Relaxed point defects in GeSi7 (P-43m)

Each is one defect in a periodic cell, named by the atoms that it adds and removes. Nearby atoms may have rearranged, and its site needn't be the most stable one. Unless it was free, the lattice is the bulk crystal's, which may come from another functional.

As in place of one Si atom (AsGe12Si83, charge +1), relaxed in r2SCAN:
96
Lattice="5.4685 10.937 5.4685 5.4685 5.4685 -10.937 -5.4685 10.937 -5.4685" pbc="T T T"
Si 1.368 15.017 -12.309
Ge -0.001 10.938 -10.937
Si -2.732 13.67 -10.939
Si 2.741 13.667 -10.93
Ge 0.004 16.408 -10.928
Si 2.737 19.136 -10.92
Si 4.082 9.565 -9.577
Si 1.383 12.316 -9.554
Si -1.381 15.023 -9.559
Si 4.09 15.026 -9.555
Si 4.093 20.498 -9.553
Si 1.385 17.786 -9.545
Si -0.001 8.202 -8.202
Si 5.437 8.238 -8.166
Si 2.739 10.93 -8.195
Si 0.005 13.674 -8.2
Si 5.471 13.668 -8.2
Si 2.738 16.396 -8.198
Si 0.004 19.139 -8.2
Si 5.468 19.134 -8.201
Si 2.735 21.866 -8.201
Si 5.473 24.596 -8.202
Si 1.38 9.554 -6.852
Si -1.377 12.306 -6.862
Si 4.085 12.324 -6.853
Si 4.082 17.79 -6.853
Si 6.842 20.498 -6.853
Si 4.081 23.256 -6.853
Si 4.077 6.837 -6.848
Si 6.87 9.563 -6.841
Si 1.382 15.026 -6.845
Si 6.846 15.027 -6.849
Si 1.38 20.495 -6.848
Ge 0.002 5.47 -5.47
Si 2.739 8.205 -5.464
Ge 0.011 10.94 -5.465
Ge 5.468 10.938 -5.47
Si -2.697 13.707 -5.501
Si 2.738 13.67 -5.465
Si 8.199 13.666 -5.472
Ge -0.001 16.406 -5.471
Ge 5.467 16.406 -5.47
Si 2.732 19.136 -5.468
Si 8.189 19.139 -5.467
Si 1.385 6.848 -4.088
Si -1.37 9.548 -4.104
Si 4.094 9.558 -4.088
As -4.086 12.315 -4.088
Si 1.393 12.318 -4.084
Si 6.854 12.317 -4.084
Si -1.371 15.031 -4.07
Si 4.09 15.027 -4.09
Si 9.545 15.013 -4.071
Si 1.385 17.785 -4.084
Si 6.845 17.788 -4.086
Si 4.089 20.491 -4.094
Si 2.743 5.461 -2.731
Si 0.008 8.199 -2.729
Si -2.69 10.896 -2.692
Si 2.74 10.928 -2.731
Si 0.017 13.668 -2.732
Si 5.47 13.668 -2.737
Si 2.737 16.397 -2.734
Si 8.193 16.4 -2.734
Si -0.002 19.135 -2.738
Si 2.735 21.869 -2.745
Si 1.361 4.097 -1.388
Si -1.389 6.855 -1.391
Si 4.086 6.855 -1.386
Si 1.384 9.557 -1.38
Si -1.374 12.342 -1.376
Si 4.086 12.321 -1.388
Si 1.385 15.029 -1.377
Si 6.845 15.022 -1.381
Si -1.38 17.793 -1.382
Si 4.086 17.788 -1.39
Si 1.4 20.482 -1.393
Ge 0.001 5.483 0.001
Si 2.739 8.2 0.001
Ge 0.003 10.931 0.002
Ge 5.469 10.938 -0.002
Si 2.737 13.665 -0.001
Ge 0.001 16.405 0.001
Si 2.736 19.126 0.004
Si 1.385 6.858 1.384
Si 4.09 9.559 1.375
Si 1.383 12.324 1.382
Si 6.852 12.32 1.375
Si 4.085 15.029 1.371
Si 1.385 17.782 1.384
Si 2.737 5.473 2.736
Si 2.733 10.923 2.731
Si 5.471 13.671 2.72
Si 2.736 16.395 2.735
Si 4.068 12.347 4.067
Ge 5.414 10.889 5.413

Al in place of one Si atom (AlGe12Si83, charge -1), relaxed in r2SCAN:
96
Lattice="5.4685 10.937 5.4685 5.4685 5.4685 -10.937 -5.4685 10.937 -5.4685" pbc="T T T"
Si 0.002 13.681 -13.672
Si 1.395 15.017 -12.306
Si 2.748 8.2 -10.933
Ge 0.007 10.944 -10.936
Si -2.733 13.672 -10.934
Si 2.737 13.661 -10.928
Ge -0.001 16.412 -10.947
Si 2.731 19.139 -10.949
Si 1.39 12.327 -9.555
Si -1.375 15.033 -9.562
Si 4.09 15.031 -9.56
Si 1.383 17.793 -9.561
Si 4.083 20.493 -9.564
Si 4.076 9.57 -9.538
Si 2.745 5.465 -8.201
Si 0.002 8.204 -8.201
Si 5.431 8.235 -8.167
Si -2.732 10.934 -8.193
Si 2.72 10.943 -8.202
Si 0.012 13.671 -8.222
Si 5.471 13.673 -8.203
Si 2.736 16.405 -8.204
Si 5.474 19.144 -8.204
Si 2.736 21.872 -8.201
Si -1.372 12.344 -6.87
Si 4.081 12.325 -6.854
Si 1.38 15.027 -6.857
Si 4.087 17.796 -6.857
Si 4.088 23.265 -6.857
Si 4.067 6.876 -6.841
Si 1.377 9.564 -6.845
Si 6.825 9.572 -6.839
Si 6.849 15.028 -6.848
Si 1.38 20.497 -6.85
Si 6.855 20.493 -6.844
Ge 0.001 5.476 -5.462
Si -2.735 8.212 -5.466
Si 2.715 8.202 -5.456
Ge -0.01 10.943 -5.47
Ge 5.465 10.951 -5.451
Si -2.699 13.703 -5.505
Si 2.733 13.672 -5.467
Si 8.194 13.66 -5.461
Ge 0.017 16.42 -5.471
Ge 5.471 16.413 -5.464
Si 2.745 19.147 -5.467
Si 1.382 6.858 -4.078
Si -1.369 9.549 -4.074
Si 4.08 9.559 -4.088
Al -4.081 12.331 -4.081
Si 1.375 12.325 -4.086
Si 6.842 12.325 -4.075
Si -1.37 15.041 -4.113
Si 4.088 15.029 -4.089
Si 9.55 15.022 -4.108
Si 1.393 17.794 -4.095
Si 6.859 17.793 -4.082
Si 4.091 20.505 -4.087
Si 0.005 2.731 -2.72
Si -2.732 5.464 -2.732
Si 2.735 5.473 -2.748
Si 0.009 8.193 -2.732
Si 5.47 8.203 -2.735
Si -2.707 10.895 -2.706
Si 2.732 10.937 -2.733
Si -0.013 13.672 -2.737
Si 5.471 13.679 -2.724
Si -2.736 16.39 -2.736
Si 2.736 16.403 -2.733
Si 0.007 19.129 -2.743
Si 1.4 4.102 -1.393
Si -1.38 6.853 -1.381
Si 4.083 6.857 -1.388
Si 1.378 9.562 -1.379
Si -1.383 12.305 -1.384
Si 4.08 12.328 -1.383
Si 1.375 15.025 -1.386
Si 6.851 15.036 -1.377
Si -1.391 17.788 -1.391
Si 4.081 17.796 -1.381
Si 1.361 20.49 -1.389
Ge 0.001 5.459 0.002
Si 2.734 8.204 0.003
Ge 5.471 10.944 0.002
Ge 0.007 10.951 0.007
Si 2.733 13.675 0.006
Ge 0.001 16.409 0
Si 1.382 6.849 1.382
Si 4.09 9.56 1.38
Si 1.386 12.319 1.386
Si 6.854 12.323 1.389
Si 4.094 15.024 1.386
Si 1.384 17.794 1.384
Si 2.732 10.939 2.733
Si 4.083 12.302 4.083
Ge 5.458 10.922 5.458

Ga in place of one Si atom (GaGe12Si83, charge -1), relaxed in r2SCAN:
96
Lattice="5.4685 10.937 5.4685 5.4685 5.4685 -10.937 -5.4685 10.937 -5.4685" pbc="T T T"
Si 0.002 13.681 -13.672
Si 1.395 15.024 -12.313
Si 2.731 19.139 -10.95
Si 2.748 8.2 -10.933
Ge 0.005 10.943 -10.936
Si -2.733 13.671 -10.934
Si 2.735 13.664 -10.932
Ge -0.001 16.412 -10.948
Si 1.39 12.326 -9.556
Si -1.376 15.033 -9.563
Si 4.089 15.03 -9.561
Si 1.383 17.793 -9.562
Si 4.083 20.493 -9.565
Si 4.084 9.563 -9.538
Si 2.745 5.465 -8.201
Si 0.002 8.203 -8.202
Si 5.452 8.214 -8.187
Si -2.733 10.934 -8.192
Si 2.724 10.938 -8.204
Si 0.008 13.67 -8.219
Si 5.47 13.673 -8.204
Si 2.735 16.404 -8.205
Si 5.473 19.143 -8.204
Si 2.736 21.871 -8.202
Si -1.38 12.345 -6.864
Si 4.08 12.325 -6.855
Si 1.379 15.027 -6.857
Si 4.086 17.795 -6.857
Si 4.087 23.265 -6.857
Si 4.074 6.876 -6.848
Si 1.376 9.564 -6.845
Si 6.825 9.565 -6.845
Si 6.849 15.027 -6.848
Si 1.38 20.497 -6.85
Si 6.854 20.493 -6.844
Ge 0 5.475 -5.463
Si -2.735 8.213 -5.466
Si 2.718 8.201 -5.46
Ge -5.464 10.939 -5.465
Ge -0.012 10.943 -5.469
Ge 5.465 10.947 -5.457
Si -2.719 13.683 -5.485
Si 2.732 13.672 -5.467
Si 8.197 13.663 -5.461
Ge 0.011 16.416 -5.471
Ge 5.471 16.412 -5.465
Si 2.742 19.145 -5.466
Si 1.382 6.858 -4.079
Si -1.377 9.556 -4.074
Si 4.08 9.559 -4.089
Ga -4.076 12.334 -4.076
Si 1.374 12.325 -4.087
Si 6.844 12.323 -4.08
Si -1.377 15.034 -4.113
Si 4.087 15.028 -4.089
Si 9.555 15.027 -4.109
Si 1.389 17.793 -4.094
Si 6.859 17.792 -4.083
Si 4.09 20.503 -4.087
Si 0.004 2.732 -2.72
Si -2.733 5.465 -2.732
Si 2.734 5.469 -2.744
Si 0.005 8.196 -2.733
Si 5.469 8.203 -2.736
Si -2.725 10.916 -2.724
Si 2.731 10.937 -2.734
Si -0.014 13.672 -2.737
Si 5.471 13.677 -2.727
Si -2.736 16.389 -2.736
Si 2.735 16.403 -2.733
Si 0.006 19.132 -2.739
Si 1.4 4.095 -1.386
Si -1.381 6.853 -1.382
Si 4.082 6.857 -1.388
Si 1.377 9.561 -1.38
Si -1.388 12.304 -1.389
Si 4.08 12.327 -1.384
Si 1.374 15.024 -1.386
Si 6.851 15.035 -1.379
Si -1.391 17.788 -1.391
Si 4.08 17.796 -1.382
Si 1.361 20.495 -1.383
Ge 0.001 5.459 0.001
Si 2.733 8.204 0.003
Ge 0.004 10.95 0.004
Ge 5.47 10.943 0.002
Si 2.733 13.674 0.005
Ge 0.001 16.409 0
Si 1.382 6.848 1.383
Si 4.089 9.559 1.38
Si 1.386 12.318 1.385
Si 6.854 12.323 1.39
Si 4.093 15.024 1.386
Si 1.384 17.794 1.383
Si 2.734 10.938 2.735
Si 4.088 12.303 4.087

One interstitial H atom (Ge6HSi42, charge +1), loosely relaxed in r2SCAN:
49
Lattice="-5.4685 -5.4685 5.4685 -5.4685 5.4685 5.4685 -5.4685 0 -10.937" pbc="T T T"
Si -9.549 4.066 -6.855
Si -6.869 1.345 -6.849
Si -8.173 -2.708 -5.516
Ge -5.478 -0.018 -5.466
Si -8.214 2.705 -5.46
Si -9.776 -3.901 -4.308
Si -6.848 -1.399 -4.077
Si -9.558 1.349 -4.085
Si -4.078 1.336 -4.093
Si -10.983 -2.717 -2.695
Si -8.202 -0.02 -2.732
Si -2.745 -0.043 -2.749
Si -10.937 2.704 -2.742
Si -5.432 2.668 -2.717
Si -9.548 -1.396 -1.378
Si -4.088 -1.407 -1.379
Si -12.317 1.347 -1.387
Si -6.845 1.344 -1.375
Si -6.822 -4.075 -1.348
Si -9.581 4 -1.317
Si -8.217 -2.754 0.012
Ge -10.93 -0.015 0.007
Ge -5.468 -0.031 0.003
Si -8.188 2.674 0.035
Si -12.249 -1.475 1.367
Si -6.854 -1.4 1.38
Si -9.547 1.338 1.405
Si -4.093 1.363 1.374
Si -6.842 4.055 1.39
H -14.416 0.428 1.879
Si -5.48 -2.755 2.725
Si -8.198 -0.034 2.75
Si -2.749 -0.014 2.72
Si -10.927 2.71 2.726
Si -5.464 2.705 2.74
Si -13.466 -0.245 2.943
Si -6.896 -4.097 4.042
Si -9.553 -1.409 4.092
Si -4.104 -1.384 4.065
Si -6.853 1.362 4.09
Ge -5.544 5.427 5.397
Si -8.21 -2.758 5.469
Ge -10.927 -0.034 5.483
Ge -5.475 -0.017 5.468
Si -8.206 2.71 5.471
Si -6.869 -1.388 6.842
Si -9.559 1.367 6.854
Si -6.861 4.067 6.859
Si -8.215 -0.015 8.201

One interstitial H atom (Ge6HSi42, charge -1), relaxed in r2SCAN:
49
Lattice="-5.4685 -5.4685 5.4685 -5.4685 5.4685 5.4685 -5.4685 0 -10.937" pbc="T T T"
Si -6.877 1.36 -6.859
Si -8.196 -2.715 -5.541
Ge -5.475 -0.006 -5.473
Si -8.22 2.721 -5.488
Ge -10.846 -5.402 -5.384
Si -6.874 -1.396 -4.105
Si -9.569 1.383 -4.1
Si -9.376 -3.91 -3.906
H -8.396 -2.947 -2.923
Si -8.226 -0.01 -2.751
Si -11.01 -2.718 -2.725
Si -5.493 -2.746 -2.747
Si -2.729 -0.013 -2.728
Si -10.957 2.722 -2.748
Si -5.47 2.711 -2.75
Si -6.877 -4.104 -1.406
Si -9.573 -1.401 -1.404
Si -4.102 -1.394 -1.394
Si -12.331 1.365 -1.41
Si -6.869 1.372 -1.397
Si -9.573 4.048 -1.379
Si -8.219 -2.746 -0.017
Ge -10.945 -0.006 -0.014
Ge -5.482 -0.009 -0.011
Si -8.219 2.71 0.004
Si -9.548 -4.099 1.372
Si -12.314 -1.42 1.36
Si -6.867 -1.395 1.369
Si -9.575 1.365 1.384
Si -4.096 1.373 1.369
Si -6.859 4.078 1.37
Si -5.495 -2.755 2.722
Si -13.657 -0.084 2.75
Si -8.219 -0.017 2.728
Si -2.743 -0.018 2.704
Si -5.479 2.728 2.728
Si -4.108 -1.384 4.045
Si -6.828 -4.131 4.107
Si -9.572 -1.394 4.081
Si -6.864 1.369 4.077
Si -4.122 4.09 4.097
Si -8.215 -2.755 5.444
Ge -10.95 -0.001 5.46
Ge -5.482 -0.013 5.458
Si -8.211 2.732 5.462
Si -6.889 -1.385 6.83
Si -9.565 1.369 6.842
Si -6.835 4.095 6.817
Si -8.234 -0.019 8.194

Ga in place of one Ge atom (GaGe11Si84, charge -1), relaxed in r2SCAN:
96
Lattice="5.4685 10.937 5.4685 5.4685 5.4685 -10.937 -5.4685 10.937 -5.4685" pbc="T T T"
Si 1.376 15.025 -12.333
Si 2.73 13.671 -10.943
Ge -0.001 16.404 -10.943
Si 2.735 19.136 -10.937
Si 4.088 9.545 -9.56
Si 1.384 12.317 -9.557
Si -1.381 15.024 -9.56
Si 4.089 15.021 -9.562
Si 1.382 17.785 -9.556
Si 4.09 20.492 -9.56
Si 5.485 8.197 -8.204
Si 2.737 10.924 -8.206
Si -0.002 13.661 -8.203
Si 5.474 13.67 -8.198
Si 2.737 16.395 -8.204
Si 0.001 19.135 -8.202
Si 5.473 19.135 -8.202
Si 2.736 21.865 -8.2
Si 5.448 24.607 -8.206
Si 4.081 6.85 -6.866
Si -1.397 12.319 -6.856
Si 4.082 12.319 -6.856
Si 1.377 15.021 -6.854
Si 4.085 17.786 -6.854
Si 1.377 9.555 -6.85
Si 6.843 9.559 -6.848
Si 6.861 15.023 -6.847
Si 1.379 20.493 -6.847
Si 6.848 20.495 -6.847
Si 4.086 23.255 -6.848
Si 2.734 8.192 -5.47
Ge -0.007 10.935 -5.469
Ge 5.466 10.935 -5.463
Si -2.737 13.664 -5.451
Si 2.735 13.667 -5.467
Ge 0.005 16.405 -5.47
Ge 5.477 16.404 -5.468
Si 2.74 19.137 -5.466
Si 8.206 19.131 -5.483
Ge 5.47 21.871 -5.472
Si 2.73 24.599 -5.465
Si 8.205 13.667 -5.446
Si 1.38 6.849 -4.085
Si -1.396 9.557 -4.093
Si 4.083 9.552 -4.091
Si -4.1 12.31 -4.099
Si 1.38 12.316 -4.087
Si 6.845 12.315 -4.085
Si -1.379 15.028 -4.095
Si 4.09 15.025 -4.09
Si 9.564 15.035 -4.1
Si 1.384 17.784 -4.092
Si 6.862 17.786 -4.083
Si 4.097 20.496 -4.093
Si 2.73 5.456 -2.731
Si -0.006 8.203 -2.738
Si -2.742 10.948 -2.741
Si 2.732 10.926 -2.732
Si -0.001 13.668 -2.734
Si 5.471 13.668 -2.728
Si -2.729 16.401 -2.729
Si 2.736 16.397 -2.732
Si 8.204 16.377 -2.734
Si 0.022 19.136 -2.732
Si 5.471 19.132 -2.737
Si 2.734 21.846 -2.732
Si 1.378 4.076 -1.381
Si -1.388 6.85 -1.388
Si 4.081 6.851 -1.386
Si 1.376 9.552 -1.379
Si -1.387 12.314 -1.388
Si 4.082 12.318 -1.384
Si 1.378 15.023 -1.378
Si 6.846 15.027 -1.372
Si -1.385 17.802 -1.385
Si 4.089 17.786 -1.382
Si 1.369 20.504 -1.373
Ge -0.001 5.465 0
Si 2.738 8.202 0.007
Ge -0.001 10.941 0
Ge 5.468 10.936 0.007
Si 2.734 13.666 0.005
Ge 0.001 16.413 0.001
Ge 5.465 16.402 0.002
Si 2.731 19.139 -0.02
Ga 0 21.87 0.001
Si 1.383 6.848 1.383
Si 4.09 9.555 1.392
Si 1.383 12.31 1.384
Si 6.853 12.316 1.394
Si 4.09 15.027 1.379
Si 1.382 17.8 1.382
Si 2.742 10.946 2.743
Si 5.454 13.663 2.737
Si 2.729 16.399 2.73
Si 4.098 12.309 4.096

One interstitial H atom (Ge4HSi28), relaxed in r2SCAN with the lattice free:
33
Lattice="5.4895 5.4895 5.4497 -5.4497 5.4895 -5.4895 -5.4895 5.4497 5.4895" pbc="T T T"
Si -4.093 4.112 -1.414
Si -6.852 6.87 -1.414
Si -2.784 8.179 -0.068
Ge -0.003 5.499 -0.04
H -0.679 10.285 0.636
Si -1.378 4.105 1.336
Si -4.114 6.85 1.345
Si -6.859 9.586 1.336
Si -1.594 9.37 1.551
Si -0.023 2.749 2.711
Si -2.725 5.481 2.683
Si -5.483 8.238 2.683
Si 0.026 8.179 2.742
Si -8.215 10.941 2.711
Si -2.784 10.989 2.742
Si -4.051 4.056 4.008
Si -6.907 6.913 4.008
Si 1.371 4.112 4.051
Si -1.387 6.85 4.071
Si -4.114 9.577 4.071
Si -6.852 12.335 4.051
Ge -5.235 5.729 5.192
Ge -0.015 5.471 5.45
Si -2.725 8.238 5.44
Si 2.736 8.238 5.43
Ge -0.003 10.961 5.423
Si -2.725 13.7 5.43
Si 1.371 6.87 6.809
Si -1.378 9.586 6.816
Si -4.093 12.335 6.809
Si -4.051 6.913 6.865
Si -0.023 8.21 8.172
Si -2.753 10.941 8.172

One interstitial Li atom (Ge8LiSi56), relaxed in r2SCAN with the lattice free:
65
Lattice="10.9496 0 0 0 10.9496 0 0 0 10.946" pbc="T T T"
Si 1.438 1.436 1.332
Si 9.525 9.523 1.332
Si 6.863 1.395 1.368
Si 4.106 4.104 1.379
Si 9.566 4.098 1.368
Si 1.397 6.861 1.368
Si 6.857 6.855 1.379
Si 4.1 9.564 1.368
Li 0.007 0.004 2.727
Si 2.764 0.004 2.727
Si 8.2 0.004 2.727
Si 5.482 2.741 2.727
Si 0.007 2.761 2.727
Si 2.743 5.479 2.727
Si 8.22 5.479 2.727
Si 0.007 8.197 2.727
Si 5.482 8.218 2.727
Si 4.1 1.395 4.086
Si 9.525 1.436 4.122
Si 1.397 4.098 4.086
Si 6.857 4.104 4.075
Si 4.106 6.855 4.075
Si 9.566 6.861 4.086
Si 1.438 9.523 4.122
Si 6.863 9.564 4.086
Ge 0.007 0.004 5.483
Ge 5.482 0.004 5.462
Si 2.747 2.745 5.466
Si 8.185 2.776 5.497
Ge 0.007 5.479 5.462
Ge 5.482 5.479 5.467
Si 2.778 8.183 5.497
Si 8.216 8.214 5.466
Si 1.398 1.396 6.85
Si 4.099 4.096 6.848
Si 6.864 6.862 6.848
Si 9.565 9.563 6.85
Si 6.857 1.383 6.855
Si 9.578 4.104 6.855
Si 1.385 6.854 6.855
Si 4.106 9.575 6.855
Si 2.743 0.004 8.2
Si 8.22 0.004 8.2
Si 0.007 2.74 8.2
Si 5.482 2.745 8.2
Si 2.747 5.479 8.2
Si 8.216 5.479 8.2
Si 0.007 8.218 8.2
Si 5.482 8.214 8.2
Si 4.106 1.383 9.545
Si 1.385 4.104 9.545
Si 9.578 6.854 9.545
Si 6.857 9.575 9.545
Si 9.565 1.396 9.55
Si 6.864 4.096 9.552
Si 4.099 6.862 9.552
Si 1.398 9.563 9.55
Ge 0.007 0.004 10.917
Ge 5.482 0.004 10.938
Si 8.216 2.745 10.934
Si 2.778 2.776 10.903
Ge 0.007 5.479 10.938
Ge 5.482 5.479 10.933
Si 2.747 8.214 10.934
Si 8.185 8.183 10.903

One interstitial Ni atom (Ge8NiSi56), relaxed in r2SCAN with the lattice free:
65
Lattice="10.95 0.0063 0.0063 0.0063 10.95 0.0063 0.0063 0.0063 10.95" pbc="T T T"
Ge 0.016 0.014 0.011
Si 8.219 2.746 0.006
Ge 5.503 5.501 0.033
Si 2.748 8.217 0.006
Si 8.23 8.228 0.013
Si 1.399 1.397 1.394
Si 6.865 1.365 1.362
Si 4.101 4.099 1.363
Si 9.571 4.097 1.392
Si 1.367 6.862 1.362
Si 6.884 6.881 1.41
Si 4.1 9.568 1.392
Si 9.586 9.584 1.395
Si 8.219 0.009 2.743
Si 5.546 2.733 2.73
Si 10.951 2.75 2.747
Si 2.735 5.543 2.73
Si 0.012 8.217 2.743
Si 2.752 10.949 2.747
Si 8.241 5.494 2.755
Si 5.497 8.239 2.755
Ni 3.627 3.625 3.622
Si 4.101 1.366 4.096
Si 9.571 1.395 4.094
Si 1.369 4.099 4.096
Si 6.894 4.104 4.101
Si 4.107 6.892 4.101
Si 9.594 6.872 4.114
Si 1.397 9.568 4.094
Si 6.874 9.591 4.114
Ge 5.503 0.035 5.498
Si 2.735 2.733 5.54
Si 8.241 2.758 5.491
Ge 0.038 5.501 5.498
Ge 5.478 5.475 5.472
Si 2.761 8.239 5.491
Si 8.224 8.222 5.487
Ge 10.954 10.951 5.474
Si 1.367 1.365 6.859
Si 6.884 1.413 6.878
Si 4.107 4.104 6.889
Si 9.594 4.117 6.869
Si 1.415 6.881 6.878
Si 6.865 6.863 6.86
Si 4.119 9.591 6.869
Si 9.58 9.577 6.871
Si 2.748 0.009 8.214
Si 8.23 0.016 8.225
Si 0.012 2.746 8.214
Si 5.497 2.758 8.236
Si 2.761 5.494 8.236
Si 8.224 5.49 8.219
Si 0.018 8.228 8.225
Si 5.492 8.222 8.219
Si 4.1 1.395 9.565
Si 9.586 1.398 9.581
Si 1.397 4.097 9.565
Si 6.874 4.117 9.588
Si 4.119 6.872 9.588
Si 9.58 6.874 9.574
Si 1.401 9.584 9.581
Si 6.876 9.577 9.574
Si 2.752 2.75 10.946
Ge 10.954 5.477 10.948
Ge 5.479 10.951 10.948

One interstitial F atom (FGe8Si56), relaxed in r2SCAN with the lattice free:
65
Lattice="10.9658 0.0326 -0.0326 0.0326 10.9741 -0.0326 -0.0326 -0.0326 10.9659" pbc="T T T"
Si 2.747 2.76 -0.013
Si 8.239 2.777 -0.016
Ge 0.037 5.487 -0.008
Ge 0.041 10.971 -0.017
Si 4.181 4.099 1.298
Si 6.92 6.909 1.338
Si 1.424 6.983 1.255
Si 4.148 9.63 1.332
Si 9.622 9.609 1.341
Si 1.4 1.39 1.387
Si 6.881 1.417 1.37
Si 9.6 4.138 1.358
Si 3.072 5.814 2.408
Si 2.743 -0.001 2.737
Si 10.891 2.684 2.7
Si 5.492 2.76 2.732
Si 8.235 5.505 2.708
Si 0.041 8.217 2.726
Si 5.572 8.31 2.674
Si 8.248 10.981 2.685
F 1.994 4.946 3.489
Si 9.604 6.876 4.049
Si 4.092 1.39 4.079
Si 9.536 1.362 4.098
Si 6.882 4.112 4.07
Si 4.224 6.983 4.055
Si 1.415 9.587 4.064
Si 6.921 9.623 4.059
Si 1.065 3.778 4.415
Ge 5.487 5.487 5.442
Si 2.753 8.217 5.438
Si 8.245 8.231 5.434
Ge 5.496 10.971 5.438
Ge 10.979 10.966 5.433
Si 8.194 2.739 5.473
Si 2.747 2.651 5.555
Ge 10.855 5.489 5.558
Si 4.089 4.106 6.845
Si 1.398 6.844 6.841
Si 6.878 6.875 6.823
Si 4.106 9.577 6.823
Si 9.591 9.585 6.822
Si 1.35 1.329 6.91
Si 6.841 1.381 6.858
Si 9.504 4.08 6.909
Si 5.463 2.745 8.206
Si 10.94 2.739 8.218
Si 2.738 5.472 8.21
Si 8.188 5.496 8.225
Si 0.013 8.199 8.2
Si 5.498 8.232 8.173
Si 2.762 10.948 8.198
Si 8.236 10.972 8.177
Si 4.108 6.876 9.525
Si 9.589 6.875 9.535
Si 1.388 9.59 9.525
Si 6.882 9.586 9.531
Si 4.077 1.385 9.564
Si 9.555 1.382 9.571
Si 1.377 4.08 9.563
Si 6.859 4.092 9.554
Ge 5.469 0.007 10.944
Ge 5.505 5.504 10.908
Si 8.239 8.232 10.915
Si 2.773 8.277 10.873

One interstitial B atom (BGe8Si56), relaxed in r2SCAN with the lattice free:
65
Lattice="10.9131 0.0219 0 0.0219 10.9135 0 0 0 11.0916" pbc="T T T"
Si 6.807 1.421 1.155
Si 4.113 4.062 1.155
Si 1.383 1.397 1.369
Si 9.537 4.086 1.369
Si 1.421 6.807 1.387
Si 6.836 6.847 1.371
Si 4.106 9.549 1.371
Si 9.521 9.589 1.387
B 5.46 2.742 1.664
Si 2.732 0.016 2.738
Si 8.103 0.102 2.719
Si 10.917 2.753 2.748
Si 2.817 5.381 2.719
Si 8.188 5.467 2.738
Si 5.471 8.198 2.749
Si 10.928 8.209 2.738
Si 5.46 2.742 3.537
Si 9.515 1.413 4.105
Si 1.405 4.07 4.105
Si 4.1 6.823 4.102
Si 9.547 6.855 4.107
Si 1.396 9.542 4.107
Si 6.842 9.574 4.102
Si 3.948 1.257 4.358
Si 6.972 4.226 4.358
Ge 10.895 0.026 5.499
Ge 0.025 5.457 5.499
Si 2.742 8.175 5.499
Si 8.201 8.222 5.499
Si 8.255 2.732 5.609
Si 2.665 2.751 5.609
Ge 5.445 5.541 5.612
Ge 5.497 10.855 5.612
Si 1.331 1.369 6.943
Si 9.589 4.114 6.943
Si 1.388 6.84 6.908
Si 6.864 6.9 6.943
Si 4.078 9.497 6.943
Si 9.554 9.556 6.908
Si 6.843 1.388 6.952
Si 4.078 4.095 6.952
Si 5.46 2.742 8.304
Si 10.917 2.753 8.303
Si 2.722 5.477 8.302
Si 8.217 5.498 8.279
Si 5.471 8.198 8.302
Si 10.928 8.209 8.291
Si 2.725 10.899 8.279
Si 8.22 10.919 8.302
Si 4.059 1.366 9.625
Si 9.566 1.391 9.647
Si 1.354 4.092 9.647
Si 6.861 4.118 9.625
Si 4.078 6.876 9.646
Si 6.864 9.52 9.646
Si 9.554 6.862 9.674
Si 1.388 9.535 9.674
Si 2.682 2.713 10.984
Si 8.238 2.77 10.984
Ge 5.491 5.526 10.984
Ge 5.451 10.87 10.984
Ge -0.001 0.001 11.079
Ge 10.921 5.483 11.079
Si 2.738 8.194 11.078
Si 8.204 8.202 11.078

One interstitial N atom (Ge8NSi56, net moment 1 μB), relaxed in r2SCAN with the lattice free:
65
Lattice="11.0744 0 0 0.0001 10.8951 -0.0451 0.0001 -0.0451 10.8951" pbc="T T T"
Ge 0.018 5.441 -0.011
Si 8.369 8.212 -0.028
Ge 0.081 0.179 0.176
Si 4.24 4.113 1.325
Si 9.502 4.167 1.265
Si 6.956 6.88 1.333
Si 4.17 9.503 1.326
Si 6.942 1.368 1.365
Si 1.426 6.817 1.353
Si 9.729 9.567 1.366
Si 1.672 1.547 1.544
Si 10.467 2.498 2.495
N 1.088 2.731 2.728
Si 5.562 2.717 2.714
Si 2.866 5.474 2.668
Si 8.255 5.501 2.71
Si 0.027 8.166 2.691
Si 5.536 8.16 2.687
Si 8.239 10.825 2.691
Si 2.871 10.855 2.724
Si 1.652 3.909 3.906
Si 9.729 6.777 4.029
Si 6.938 9.442 4.05
Si 1.427 9.511 4.031
Si 4.24 1.328 4.11
Si 6.942 4.068 4.065
Si 4.173 6.825 4.053
Si 9.502 1.268 4.164
Ge 0.073 5.268 5.265
Ge 0.018 -0.008 5.438
Ge 5.553 5.44 5.437
Si 2.779 8.148 5.418
Si 8.358 8.126 5.414
Ge 5.598 10.837 5.448
Si 2.866 2.67 5.471
Si 8.255 2.713 5.498
Si 1.407 6.733 6.73
Si 1.426 1.355 6.814
Si 9.729 4.032 6.774
Si 4.173 4.056 6.822
Si 6.975 6.799 6.796
Si 4.155 9.485 6.8
Si 9.714 9.494 6.787
Si 6.956 1.336 6.877
Si 2.779 5.421 8.145
Si 8.358 5.417 8.123
Si 0.036 8.131 8.128
Si 5.569 8.144 8.141
Si 2.773 10.858 8.134
Si 8.369 -0.025 8.209
Si 0.027 2.693 8.163
Si 5.536 2.69 8.157
Si 6.938 4.053 9.439
Si 4.17 1.329 9.5
Si 1.427 4.034 9.508
Si 4.155 6.803 9.482
Si 9.714 6.79 9.492
Si 1.4 9.53 9.527
Si 6.979 9.487 9.484
Si 9.729 1.369 9.564
Si 8.239 2.694 10.822
Ge 5.598 5.451 10.834
Ge 5.553 10.845 10.842
Si 2.871 2.727 10.852
Si 2.773 8.137 10.855
